Relaxed crystal structures

RbK2Cu3P2 (R-3m), relaxed in r2SCAN:
{"group": "R-3m", "cell": {"a": 5.715, "c": 20.103}, "sites": [["Rb", "3a", 0, 0, 0], ["K", "6c", 0, 0, 0.4089], ["Cu", "9d", 0.5, 0, 0.5], ["P", "6c", 0, 0, 0.2416]]}

YCuZnP2 (P3m1), relaxed in r2SCAN:
{"group": "P3m1", "cell": {"a": 3.955, "c": 6.537}, "sites": [["Y", "1a", 0, 0, 0], ["Cu", "1b", "1/3", "2/3", 0.6555], ["Zn", "1c", "2/3", "1/3", 0.3921], ["P", "1b", "1/3", "2/3", 0.2721], ["P", "1c", "2/3", "1/3", 0.7582]]}

K2CuP (Cmcm), relaxed in r2SCAN:
{"group": "Cmcm", "cell": {"a": 9.85, "b": 7.401, "c": 5.709}, "sites": [["K", "8g", 0.1682, 0.6443, 0.25], ["Cu", "4a", 0, 0, 0], ["P", "4c", 0, 0.2311, 0.25]]}
